Relaxed surfaces of Co4MnTiZn2 (P4/mmm)

Miller indices refer to the conventional cell with roughly a = 4.0 Å, c = 5.7 Å. A slab's termination, or an adsorbate's site, needn't be the most stable one. Unless it was free, the lattice is the bulk crystal's, which may come from another functional.

A (100) slab (12 Co, 3 Mn, 3 Ti and 6 Zn atoms, net moment 11.8 μB), relaxed in PBEsol with the first 8 atoms held:
24
Lattice="4.0213 0 0 0 5.6103 0 0 0 24.7533" pbc="T T F"
Mn 0 0 11.371
Co 2.011 1.36 11.371
Zn 0 2.805 11.371
Co 2.011 4.251 11.371
Zn 2.011 0 13.382
Co 0 1.36 13.382
Ti 2.011 2.805 13.382
Co 0 4.251 13.382
Zn 0 2.805 7.206
Mn 0 0 7.417
Co 2.011 1.422 7.431
Co 2.011 4.188 7.431
Ti 2.011 2.805 9.343
Zn 2.011 0 9.366
Co 0 1.38 9.355
Co 0 4.23 9.355
Mn 0 0 15.336
Zn 0 2.805 15.368
Co 2.011 1.346 15.457
Co 2.011 4.264 15.457
Co 0 1.281 17.248
Co 0 4.329 17.248
Ti 2.011 2.805 17.382
Zn 2.011 0 17.704

A (112) slab (24 Co, 6 Mn, 6 Ti and 12 Zn atoms, net moment 23.5 μB), relaxed in PBEsol:
48
Lattice="5.687 0 0 0 7.9885 0 0 0 24.746" pbc="T T F"
Zn 0 6.02 7.101
Zn 0 1.878 7.194
Ti 2.843 2.009 7.374
Mn 2.843 5.882 7.4
Co 1.47 7.93 7.497
Co 4.217 7.93 7.497
Co 1.245 3.96 7.55
Co 4.442 3.96 7.55
Co 1.439 1.968 9.331
Co 4.248 1.968 9.331
Co 1.388 5.9 9.287
Co 4.299 5.9 9.287
Zn 2.843 3.95 9.379
Ti 0 7.928 9.361
Mn 0 3.923 9.483
Zn 2.843 7.922 9.465
Zn 0 1.922 11.327
Mn 2.843 1.9 11.334
Zn 0 5.898 11.333
Ti 2.843 5.915 11.339
Co 1.442 3.88 11.385
Co 4.245 3.88 11.385
Co 1.403 7.932 11.453
Co 4.284 7.932 11.453
Co 1.441 1.864 13.293
Co 4.246 1.864 13.293
Ti 0 3.881 13.407
Zn 2.843 3.898 13.413
Co 1.402 5.916 13.361
Co 4.285 5.916 13.361
Mn 0 7.896 13.412
Zn 2.843 7.874 13.419
Zn 0 1.874 15.281
Mn 2.843 5.873 15.263
Ti 2.843 1.868 15.385
Zn 0 5.846 15.367
Co 1.405 7.828 15.415
Co 4.282 7.828 15.415
Co 1.455 3.896 15.459
Co 4.232 3.896 15.459
Co 1.373 1.866 17.249
Co 4.314 1.866 17.249
Co 1.599 5.836 17.196
Co 4.088 5.836 17.196
Mn 0 3.914 17.346
Ti 0 7.786 17.372
Zn 2.843 3.775 17.645
Zn 2.843 7.918 17.552

A (001) slab (8 Co, 2 Mn, 2 Ti and 4 Zn atoms, net moment 10.1 μB), relaxed in PBEsol with the first 8 atoms held:
16
Lattice="4.0213 0 0 0 4.0213 0 0 0 24.561" pbc="T T F"
Zn 0 0 10.155
Ti 2.011 2.011 10.155
Co 2.011 0 11.601
Co 0 2.011 11.601
Mn 0 0 12.96
Zn 2.011 2.011 12.96
Co 2.011 0 14.32
Co 0 2.011 14.32
Zn 2.011 2.011 7.272
Mn 0 0 7.371
Co 2.011 0 8.682
Co 0 2.011 8.682
Zn 0 0 15.791
Ti 2.011 2.011 15.8
Co 2.011 0 17.193
Co 0 2.011 17.193

A (111) slab (40 Co, 10 Mn, 10 Ti and 20 Zn atoms, net moment 44.9 μB), relaxed in PBEsol:
80
Lattice="5.687 0 0 0 12.5794 0 0 0 27.3816" pbc="T T F"
Zn 2.843 0.05 7.307
Mn 0 12.42 7.476
Co 1.196 4.714 8.118
Co 4.491 4.714 8.118
Co 1.624 10.727 8.147
Co 4.063 10.727 8.147
Zn 2.843 8.619 8.432
Zn 0 2.558 8.512
Ti 0 8.885 8.536
Ti 2.843 2.643 8.64
Co 1.457 0.695 9.211
Co 4.23 0.695 9.211
Co 1.296 6.829 9.154
Co 4.391 6.829 9.154
Zn 2.843 5.08 9.855
Zn 0 11.357 9.861
Mn 0 4.98 10.038
Mn 2.843 11.38 9.983
Co 1.405 9.43 10.432
Co 4.282 9.43 10.432
Co 1.47 3.164 10.531
Co 4.217 3.164 10.531
Ti 2.843 7.525 11.045
Zn 0 7.513 11.127
Zn 2.843 1.232 11.191
Ti 0 1.26 11.156
Co 1.446 5.584 11.795
Co 4.241 5.584 11.795
Co 1.395 11.887 11.787
Co 4.292 11.887 11.787
Mn 0 9.985 12.375
Zn 2.843 10.005 12.351
Zn 0 3.722 12.45
Mn 2.843 3.722 12.463
Co 1.437 8.144 13.029
Co 4.25 8.144 13.029
Co 1.42 1.868 13.12
Co 4.267 1.868 13.12
Ti 0 6.221 13.691
Zn 2.843 6.221 13.691
Zn 0 12.511 13.691
Ti 2.843 12.511 13.691
Co 1.42 10.574 14.261
Co 4.267 10.574 14.261
Co 1.437 4.298 14.353
Co 4.25 4.298 14.353
Zn 0 8.719 14.931
Mn 2.843 8.719 14.918
Zn 2.843 2.436 15.03
Mn 0 2.456 15.006
Co 1.395 0.554 15.595
Co 4.292 0.554 15.595
Co 1.446 6.858 15.587
Co 4.241 6.858 15.587
Ti 0 11.182 16.226
Zn 2.843 11.21 16.191
Zn 0 4.929 16.254
Ti 2.843 4.917 16.336
Co 1.405 3.012 16.95
Co 4.282 3.012 16.95
Co 1.47 9.278 16.851
Co 4.217 9.278 16.851
Mn 0 7.462 17.343
Mn 2.843 1.062 17.399
Zn 0 1.084 17.521
Zn 2.843 7.362 17.527
Co 1.296 5.613 18.228
Co 4.391 5.613 18.228
Co 1.457 11.747 18.17
Co 4.23 11.747 18.17
Ti 2.843 9.799 18.741
Ti 0 3.556 18.845
Zn 2.843 3.823 18.949
Zn 0 9.884 18.87
Co 1.624 1.715 19.235
Co 4.063 1.715 19.235
Co 1.196 7.728 19.264
Co 4.491 7.728 19.264
Mn 0 0.021 19.906
Zn 2.843 12.392 20.074

A (110) slab (16 Co, 4 Mn, 4 Ti and 8 Zn atoms, net moment 20.1 μB), relaxed in PBEsol with the first 16 atoms held:
32
Lattice="5.687 0 0 0 5.6103 0 0 0 24.6522" pbc="T T F"
Zn 0 0 10.193
Mn 2.843 0 10.193
Ti 0 2.805 10.193
Zn 2.843 2.805 10.193
Co 1.422 1.36 11.615
Co 4.265 1.36 11.615
Co 1.422 4.251 11.615
Co 4.265 4.251 11.615
Mn 0 0 13.037
Zn 2.843 0 13.037
Zn 0 2.805 13.037
Ti 2.843 2.805 13.037
Co 1.422 1.36 14.459
Co 4.265 1.36 14.459
Co 1.422 4.251 14.459
Co 4.265 4.251 14.459
Mn 0 0 7.346
Zn 2.843 0 7.263
Zn 0 2.805 7.361
Ti 2.843 2.805 7.464
Co 1.454 1.374 8.705
Co 4.233 1.374 8.705
Co 1.454 4.236 8.705
Co 4.233 4.236 8.705
Mn 2.843 0 15.78
Zn 2.843 2.805 15.88
Zn 0 0 15.956
Ti 0 2.805 15.995
Co 1.614 1.248 17.301
Co 4.073 1.248 17.301
Co 1.614 4.363 17.301
Co 4.073 4.363 17.301

A (113) slab (28 Co, 7 Mn, 7 Ti and 14 Zn atoms, net moment 31.3 μB), relaxed in PBEsol with the first 20 atoms held:
56
Lattice="5.687 0 0 2.8435 10.21 0 0 0 25.2107" pbc="T T F"
Mn 2.843 8.541 10.83
Zn 5.687 8.541 10.83
Co 1.422 0.266 11.184
Co 4.265 0.266 11.184
Zn 2.843 2.248 11.611
Ti 5.687 2.248 11.611
Co 1.422 4.231 12.037
Co 4.265 4.231 12.037
Zn 2.843 6.166 12.392
Mn 5.687 6.166 12.392
Co 4.265 8.1 12.747
Co 7.109 8.1 12.747
Zn 2.843 10.083 13.173
Ti 5.687 10.083 13.173
Co 1.422 1.855 13.6
Co 4.265 1.855 13.6
Mn 2.843 3.79 13.955
Zn 5.687 3.79 13.955
Co 4.265 5.725 14.309
Co 7.109 5.725 14.309
Co 1.624 0.754 7.49
Co 4.063 0.754 7.49
Zn 2.843 2.924 7.53
Mn 5.687 2.947 7.733
Co 1.531 4.915 8.17
Co 4.156 4.915 8.17
Zn 2.843 7.031 8.381
Ti 5.687 6.886 8.483
Co 4.325 8.971 8.841
Co 7.049 8.971 8.841
Zn 5.687 0.642 9.252
Mn 2.843 0.703 9.404
Co 1.428 2.603 9.606
Co 4.259 2.603 9.606
Zn 5.687 4.592 10.049
Ti 2.843 4.599 10.061
Co 4.28 6.604 10.426
Co 7.094 6.604 10.426
Ti 2.843 7.723 14.733
Zn 5.687 7.737 14.704
Co 4.225 9.699 15.199
Co 7.149 9.699 15.199
Zn 2.843 1.423 15.475
Mn 5.687 1.453 15.483
Co 1.457 3.419 15.909
Co 4.23 3.419 15.909
Ti 5.687 5.441 16.294
Zn 2.843 5.38 16.43
Co 4.227 7.391 16.609
Co 7.147 7.391 16.609
Mn 5.687 9.294 17.028
Co 1.383 1.047 17.338
Co 4.304 1.047 17.338
Zn 2.843 9.251 17.35
Ti 2.843 2.83 17.745
Zn 5.687 2.944 17.804

A (103) slab (28 Co, 7 Mn, 7 Ti and 14 Zn atoms, net moment 36.5 μB), relaxed in PBEsol with the first 22 atoms held:
56
Lattice="4.0213 0 0 0 13.3046 0 0 0 26.5699" pbc="T T F"
Co 2.011 6.585 11.126
Co 0 13.274 11.204
Mn 0 2.366 11.589
Ti 2.011 9.018 11.589
Co 0 4.762 11.974
Co 2.011 11.451 12.052
Zn 2.011 0.543 12.437
Zn 0 7.195 12.437
Co 2.011 2.939 12.822
Co 0 9.628 12.9
Ti 2.011 5.372 13.285
Mn 0 12.024 13.285
Co 0 1.116 13.67
Co 2.011 7.804 13.748
Zn 0 3.549 14.133
Zn 2.011 10.201 14.133
Co 2.011 12.597 14.518
Co 0 5.981 14.596
Ti 2.011 1.725 14.981
Mn 0 8.378 14.981
Co 2.011 4.158 15.444
Co 0 10.774 15.366
Zn 2.011 11.189 7.306
Co 0 4.992 7.679
Co 2.011 0.246 7.873
Ti 2.011 2.851 8.216
Mn 0 9.612 8.228
Co 0 12.054 8.459
Co 2.011 5.234 8.65
Zn 2.011 7.714 8.892
Zn 0 1.141 8.96
Co 0 3.563 9.422
Co 2.011 10.12 9.437
Mn 0 6.082 9.884
Ti 2.011 12.598 9.907
Co 2.011 1.771 10.292
Co 0 8.406 10.284
Zn 0 10.849 10.715
Zn 2.011 4.154 10.763
Zn 0 13.225 15.805
Zn 2.011 6.535 15.851
Co 0 2.377 16.311
Co 2.011 8.935 16.251
Mn 0 4.774 16.646
Ti 2.011 11.352 16.685
Co 0 7.258 17.104
Co 2.011 0.483 17.168
Zn 0 9.673 17.585
Zn 2.011 2.875 17.677
Co 2.011 5.34 18
Co 0 12.145 18.017
Ti 2.011 7.779 18.266
Mn 0 1.217 18.406
Co 0 3.763 18.63
Co 2.011 12.545 19.01
Zn 0 6.051 19.188

A (211) slab (28 Co, 7 Mn, 7 Ti and 14 Zn atoms, net moment 33.8 μB), relaxed in PBEsol with the first 20 atoms held:
56
Lattice="6.9026 0 0 -2.2172 7.6747 0 0 0 26.2728" pbc="T T F"
Co 6.836 0.041 11.19
Co -1.105 3.835 11.216
Ti 3.451 3.161 11.631
Mn 2.343 6.998 11.631
Co 1.105 2.486 12.046
Co 0.066 6.281 12.073
Zn 5.731 1.769 12.488
Zn 4.623 5.606 12.488
Co 3.455 1.051 12.929
Co 2.276 4.931 12.903
Ti 1.109 0.377 13.344
Mn 0 4.214 13.344
Co 4.626 3.497 13.785
Co 3.448 7.377 13.759
Zn 2.28 2.822 14.2
Zn 1.171 6.66 14.2
Co -0.066 2.148 14.615
Co -1.105 5.942 14.641
Mn 4.56 1.43 15.056
Ti 3.451 5.268 15.056
Zn 1.343 2.572 7.267
Zn 0.234 6.285 7.4
Co 4.909 5.588 7.893
Co 6.057 1.873 7.951
Mn 2.398 4.898 8.238
Ti 3.54 1.094 8.277
Co 1.166 0.433 8.517
Co -0.005 4.128 8.545
Zn 3.558 7.318 8.875
Zn 4.592 3.5 9.025
Co 2.305 2.786 9.448
Co 1.306 6.692 9.5
Ti -1.092 5.974 9.917
Mn 0.033 2.104 9.977
Co 4.644 1.36 10.31
Co 3.47 5.305 10.337
Zn 1.168 4.554 10.719
Zn 2.275 0.713 10.767
Co 2.299 0.744 15.529
Co 1.114 4.576 15.487
Zn 6.827 0.041 15.897
Zn 5.718 3.862 15.938
Co 3.429 3.115 16.352
Co 2.254 7.069 16.404
Mn -0.025 6.337 16.629
Ti 1.129 2.492 16.793
Co 5.605 1.72 17.24
Co 4.616 5.653 17.285
Zn 2.29 4.866 17.732
Zn 3.292 1.149 17.867
Co 1.025 0.241 18.083
Co -0.103 4.395 18.066
Mn 4.552 3.538 18.437
Ti 3.374 7.31 18.426
Co 0.643 6.515 18.7
Co 0.082 2.223 18.936

A (210) slab (24 Co, 6 Mn, 6 Ti and 12 Zn atoms, net moment 29.8 μB), relaxed in PBEsol with the first 16 atoms held:
48
Lattice="5.6103 0 0 0 8.9919 0 0 0 24.5911" pbc="T T F"
Co 1.36 0 10.947
Co 4.251 0 10.947
Zn 0 4.496 10.947
Ti 2.805 4.496 10.947
Co 1.36 2.698 11.846
Co 4.251 2.698 11.846
Mn 0 7.194 11.846
Zn 2.805 7.194 11.846
Zn 0 0.899 12.745
Ti 2.805 0.899 12.745
Co 1.36 5.395 12.745
Co 4.251 5.395 12.745
Mn 0 3.597 13.644
Zn 2.805 3.597 13.644
Co 1.36 8.093 13.644
Co 4.251 8.093 13.644
Zn 0 2.712 7.338
Co 1.549 7.558 7.386
Co 4.061 7.558 7.386
Ti 2.805 2.625 7.479
Zn 2.805 5.485 8.094
Mn 0 5.556 8.141
Co 1.387 0.892 8.195
Co 4.223 0.892 8.195
Co 1.392 3.663 9.062
Co 4.219 3.663 9.062
Zn 0 8.097 9.149
Ti 2.805 8.102 9.262
Mn 0 1.825 9.979
Zn 2.805 1.82 10.042
Co 1.365 6.274 10.024
Co 4.245 6.274 10.024
Co 1.351 1.841 14.612
Co 4.259 1.841 14.612
Zn 0 6.252 14.599
Ti 2.805 6.28 14.593
Mn 0 0.005 15.311
Zn 2.805 8.981 15.407
Co 1.391 4.385 15.495
Co 4.22 4.385 15.495
Ti 2.805 2.572 16.374
Co 1.325 7.3 16.403
Co 4.285 7.3 16.403
Zn 0 2.68 16.622
Co 1.216 0.58 17.145
Co 4.394 0.58 17.145
Mn 0 5.4 17.159
Zn 2.805 5.48 17.188

A (100) slab (48 Co, 12 Mn, 12 Ti and 24 Zn atoms, net moment 53.2 μB), relaxed in PBEsol:
96
Lattice="5.6103 0 0 0 16.0852 0 0 0 26.7639" pbc="T T F"
Zn 2.805 11.88 7.371
Mn 0 15.819 7.442
Zn 2.805 15.861 7.363
Mn 0 11.813 7.538
Co 1.415 13.866 7.572
Co 4.196 13.866 7.572
Co 1.561 9.755 7.687
Co 4.049 9.755 7.687
Zn 0 2.048 8.849
Zn 0 6.155 8.944
Ti 2.805 2.149 9.181
Ti 2.805 6.008 9.213
Co 1.439 8.081 9.314
Co 4.171 8.081 9.314
Co 1.39 0.098 9.355
Co 4.22 0.098 9.355
Co 1.204 4.084 9.406
Co 4.406 4.084 9.406
Zn 0 10.048 9.542
Co 1.355 12.082 9.497
Co 4.255 12.082 9.497
Zn 0 14.138 9.511
Ti 2.805 14.089 9.475
Ti 2.805 10.163 9.643
Co 1.348 2.042 11.098
Co 4.262 2.042 11.098
Co 1.357 6.078 11.146
Co 4.253 6.078 11.146
Zn 2.805 4.058 11.256
Mn 0 8.064 11.294
Mn 0 0.039 11.36
Zn 2.805 0.032 11.378
Mn 0 4.063 11.36
Zn 2.805 8.086 11.379
Mn 0 12.111 11.484
Zn 2.805 12.118 11.502
Co 1.355 14.109 11.529
Co 4.255 14.109 11.529
Co 1.338 10.104 11.591
Co 4.272 10.104 11.591
Zn 0 2.055 13.141
Ti 2.805 2.044 13.196
Zn 0 6.075 13.2
Ti 2.805 6.088 13.236
Co 1.375 4.065 13.282
Co 4.235 4.065 13.282
Co 1.342 0.044 13.394
Co 4.268 0.044 13.394
Co 1.342 8.087 13.37
Co 4.268 8.087 13.37
Co 1.375 12.108 13.482
Co 4.235 12.108 13.482
Ti 2.805 14.13 13.528
Zn 0 10.097 13.623
Ti 2.805 10.087 13.568
Zn 0 14.118 13.564
Co 1.338 2.061 15.173
Co 4.272 2.061 15.173
Co 1.355 6.067 15.235
Co 4.255 6.067 15.235
Mn 0 4.068 15.28
Zn 2.805 4.076 15.262
Zn 2.805 0.043 15.384
Mn 0 8.082 15.404
Zn 2.805 8.075 15.386
Mn 0 12.106 15.404
Mn 0 0.021 15.47
Zn 2.805 12.101 15.508
Co 1.357 14.12 15.618
Co 4.253 14.12 15.618
Co 1.348 10.085 15.666
Co 4.262 10.085 15.666
Ti 2.805 2.12 17.121
Zn 0 2.006 17.222
Co 1.355 4.039 17.267
Co 4.255 4.039 17.267
Ti 2.805 6.047 17.289
Zn 0 6.096 17.253
Co 1.39 8.14 17.409
Co 4.22 8.14 17.409
Co 1.204 12.127 17.358
Co 4.406 12.127 17.358
Co 1.439 0.039 17.45
Co 4.171 0.039 17.45
Ti 2.805 10.191 17.583
Ti 2.805 14.051 17.551
Zn 0 14.198 17.82
Zn 0 10.091 17.915
Co 1.561 1.712 19.077
Co 4.049 1.712 19.077
Mn 0 3.771 19.226
Co 1.415 5.823 19.192
Co 4.196 5.823 19.192
Mn 0 7.777 19.322
Zn 2.805 3.837 19.393
Zn 2.805 7.819 19.401
